Relaxed structures: Fm-3m Al(110) on I41/a SrAu2O4(110)

8 cells of Al(110) on 2 of SrAu2O4(110), with [1-1-1] along [1-11]; the film is strained by +2.2% and −2.6% in the plane and +0.6% along its normal. The learned potential PET-MAD placed the film on the substrate, for up to three pairs of terminations. DFT then relaxed up to 6 Å on each side of the interface, with the rest of the substrate held and the rest of the film rigid, and the same atoms of each slab alone.

The interface (Al72Au36O72Sr18), relaxed in r2SCAN+rVV10:
198
Lattice="6.7145 0 0 -2.0689 13.2686 0 0 0 46.08" pbc="T T F"
Au 0.878 2.784 6.964
Au -0.156 9.419 6.964
O 2.273 1.51 7.284
O 1.238 8.145 7.284
O 5.891 2.565 7.709
O 4.857 9.199 7.709
Sr 5.562 6.555 8.114
Sr 4.528 13.19 8.114
O 4.19 0.117 8.346
O 3.156 6.751 8.346
O 4.472 4.502 8.766
O 3.438 11.136 8.766
Au 3.2 1.682 9.038
Au 2.166 8.316 9.038
Au 2.604 4.982 9.073
Au 1.57 11.617 9.073
O 0.694 5.542 9.551
O -0.34 12.176 9.551
O 2.1 3.187 9.805
O 1.065 9.821 9.805
Sr 6.158 3.355 10.12
Sr 5.124 9.99 10.12
O -0.01 0.774 10.473
O -1.044 7.408 10.473
O 4.2 1.76 10.775
O 3.166 8.395 10.775
Au 1.671 0.002 11.235
Au 0.637 6.636 11.235
Au 5.03 0.007 11.276
Au 3.995 6.641 11.276
O 4.813 4.882 11.795
O 3.778 11.516 11.795
O 2.309 5.877 12.048
O 1.274 12.511 12.048
Sr 2.825 3.318 12.295
Sr 1.791 9.952 12.295
O 0.241 3.437 12.638
O -0.793 10.071 12.638
O 1.606 1.11 12.926
O 0.572 7.744 12.926
Au -0.259 1.659 13.434
Au -0.776 4.976 13.434
Au -1.293 8.293 13.434
Au -1.81 11.61 13.434
O 4.591 2.207 13.942
O 3.556 8.841 13.942
O 4.922 6.515 14.23
O 3.887 13.149 14.23
Sr 3.357 0 14.526
Sr 2.323 6.634 14.526
O 2.841 4.085 14.821
O 1.807 10.719 14.821
O 0.332 5.075 15.11
O -0.702 11.71 15.11
Au 1.161 3.317 15.617
Au 4.519 3.317 15.617
Au 0.127 9.952 15.617
Au 3.484 9.952 15.617
O 1.991 1.559 16.125
O 0.956 8.193 16.125
O 6.196 2.55 16.414
O 5.162 9.184 16.414
Sr 0 0 16.709
Sr -1.034 6.634 16.709
O 4.116 0.119 17.005
O 3.081 6.754 17.005
O 4.446 4.427 17.293
O 3.412 11.062 17.293
Au 3.099 1.659 17.801
Au 2.581 4.976 17.801
Au 2.064 8.293 17.801
Au 1.547 11.61 17.801
O 0.716 5.524 18.309
O -0.318 12.159 18.309
O 2.082 3.198 18.597
O 1.047 9.832 18.597
Sr -0.517 3.317 18.892
Sr -1.552 9.952 18.892
O 0.001 0.768 19.188
O -1.033 7.402 19.188
O 4.207 1.758 19.476
O 3.172 8.393 19.476
Au 1.679 0 19.984
Au 5.036 0 19.984
Au 0.644 6.634 19.984
Au 4.001 6.634 19.984
O 4.831 4.876 20.492
O 3.796 11.51 20.492
O 2.322 5.867 20.78
O 1.287 12.501 20.78
Sr 2.854 3.3 21.04
Sr 1.849 9.973 21.121
O 0.247 3.475 21.418
O -0.804 10.118 21.452
O 0.55 7.791 21.624
O 1.594 1.131 21.653
Au 5.38 8.335 22.146
Au 6.436 1.697 22.17
Au 5.886 4.989 22.163
Au 4.852 11.625 22.217
O 4.591 2.222 22.659
O 4.779 6.514 22.8
O 3.594 8.82 22.843
O 3.86 13.208 22.994
Sr 2.217 6.683 23.146
Sr 3.317 0.074 23.156
O 1.982 11.018 23.381
O 2.682 4.114 23.503
O 0.202 5.21 23.896
O -0.755 11.745 23.924
Au 1.054 3.452 24.401
Au 4.303 3.47 24.475
Au 0.145 10.004 24.497
Au 3.178 10.182 24.696
O 1.887 1.721 24.988
Sr 5.376 7.175 24.971
O 0.933 8.122 25.063
Sr 0.084 0.11 25.261
O 6.045 2.881 25.435
O 2.987 6.398 25.788
O 4.376 9.147 26.193
Al 3.659 4.886 26.364
Al 1.787 7.51 26.477
Al -0.933 10.187 26.737
Au 1.411 11.226 26.669
Al -0.157 3.955 26.784
O 5.394 5.38 26.845
Au 2.468 2.671 27.155
O 4.536 11.306 27.422
O 5.359 0.404 27.525
Al 3.348 9.764 27.548
Al 3.515 0.28 27.588
Al -0.3 6.463 28.054
Al 6.065 1.895 28.247
Al 1.831 4.851 28.594
Al 3.969 12.376 28.745
Al 3.321 7.392 29.142
Al -0.84 8.96 29.219
Al 1.312 10.8 29.161
Al 1.45 0.842 29.427
Al 3.61 2.66 29.398
Al 5.94 4.209 29.566
Al 3.621 9.996 30.501
Al 1.613 13.2 30.563
Al 3.588 5.042 30.712
Al -0.887 6.665 30.709
Al 1.344 8.328 30.7
Al -0.814 11.633 30.659
Al 5.835 1.617 30.849
Al 1.38 3.316 30.834
Al 1.363 5.855 32.123
Al 3.619 7.506 32.071
Al -0.877 9.158 32.103
Al 1.444 10.797 32.084
Al 3.705 12.408 32.137
Al 1.367 0.785 32.172
Al 3.593 2.492 32.199
Al 5.833 4.182 32.241
Al 3.542 0.015 33.602
Al 5.802 1.673 33.602
Al 1.347 3.332 33.602
Al 3.606 4.99 33.602
Al -0.849 6.649 33.602
Al 1.41 8.307 33.602
Al 3.669 9.966 33.602
Al -0.786 11.624 33.602
Al 1.315 0.843 35.044
Al 3.574 2.502 35.044
Al 5.834 4.16 35.044
Al 1.379 5.819 35.044
Al 3.638 7.478 35.044
Al -0.817 9.136 35.044
Al 1.442 10.795 35.044
Al 3.701 12.453 35.044
Al 3.543 0.013 36.421
Al 5.803 1.672 36.421
Al 1.348 3.33 36.421
Al 3.607 4.989 36.421
Al -0.848 6.647 36.421
Al 1.411 8.306 36.421
Al 3.67 9.964 36.421
Al -0.785 11.623 36.421
Al 1.312 0.839 37.895
Al 3.572 2.498 37.895
Al 5.831 4.156 37.895
Al 1.376 5.815 37.895
Al 3.635 7.473 37.895
Al -0.82 9.132 37.895
Al 1.439 10.79 37.895
Al 3.699 12.449 37.895
Al 3.539 0.01 39.223
Al 5.798 1.669 39.223
Al 1.343 3.327 39.223
Al 3.602 4.986 39.223
Al -0.853 6.644 39.223
Al 1.406 8.303 39.223
Al 3.666 9.961 39.223
Al -0.79 11.62 39.223

The strained slab of Fm-3m Al(110) alone (Al72), relaxed in r2SCAN+rVV10:
72
Lattice="6.7145 0 0 -2.0689 13.2686 0 0 0 25.6" pbc="T T F"
Al 3.574 0.059 7.092
Al 5.833 1.717 7.092
Al 1.378 3.376 7.092
Al 3.638 5.035 7.092
Al -0.817 6.693 7.092
Al 1.442 8.352 7.092
Al 3.701 10.01 7.092
Al -0.754 11.669 7.092
Al 1.347 0.888 8.455
Al 3.606 2.547 8.455
Al 5.865 4.205 8.455
Al 1.41 5.864 8.455
Al 3.669 7.523 8.455
Al -0.786 9.181 8.455
Al 1.473 10.84 8.455
Al 3.733 12.498 8.455
Al 3.574 0.059 9.912
Al 5.834 1.718 9.912
Al 1.379 3.377 9.912
Al 3.638 5.035 9.912
Al -0.817 6.694 9.912
Al 1.442 8.352 9.912
Al 3.701 10.011 9.912
Al -0.754 11.669 9.912
Al 1.347 0.889 11.332
Al 3.606 2.547 11.332
Al 5.865 4.206 11.332
Al 1.41 5.865 11.332
Al 3.67 7.523 11.332
Al -0.786 9.182 11.332
Al 1.474 10.84 11.332
Al 3.733 12.499 11.332
Al 3.575 0.06 12.791
Al 5.834 1.718 12.791
Al 1.379 3.377 12.791
Al 3.638 5.036 12.791
Al -0.817 6.694 12.791
Al 1.442 8.353 12.791
Al 3.701 10.011 12.791
Al -0.754 11.67 12.791
Al 1.347 0.889 14.233
Al 3.606 2.547 14.233
Al 5.866 4.206 14.233
Al 1.411 5.865 14.233
Al 3.67 7.523 14.233
Al -0.785 9.182 14.233
Al 1.474 10.84 14.233
Al 3.733 12.499 14.233
Al 3.575 0.058 15.61
Al 5.835 1.717 15.61
Al 1.38 3.375 15.61
Al 3.639 5.034 15.61
Al -0.816 6.693 15.61
Al 1.443 8.351 15.61
Al 3.702 10.01 15.61
Al -0.753 11.668 15.61
Al 1.344 0.884 17.085
Al 3.604 2.543 17.085
Al 5.863 4.202 17.085
Al 1.408 5.86 17.085
Al 3.667 7.519 17.085
Al -0.788 9.177 17.085
Al 1.471 10.836 17.085
Al 3.731 12.494 17.085
Al 3.571 0.055 18.412
Al 5.83 1.714 18.412
Al 1.375 3.373 18.412
Al 3.634 5.031 18.412
Al -0.821 6.69 18.412
Al 1.438 8.348 18.412
Al 3.698 10.007 18.412
Al -0.758 11.665 18.412
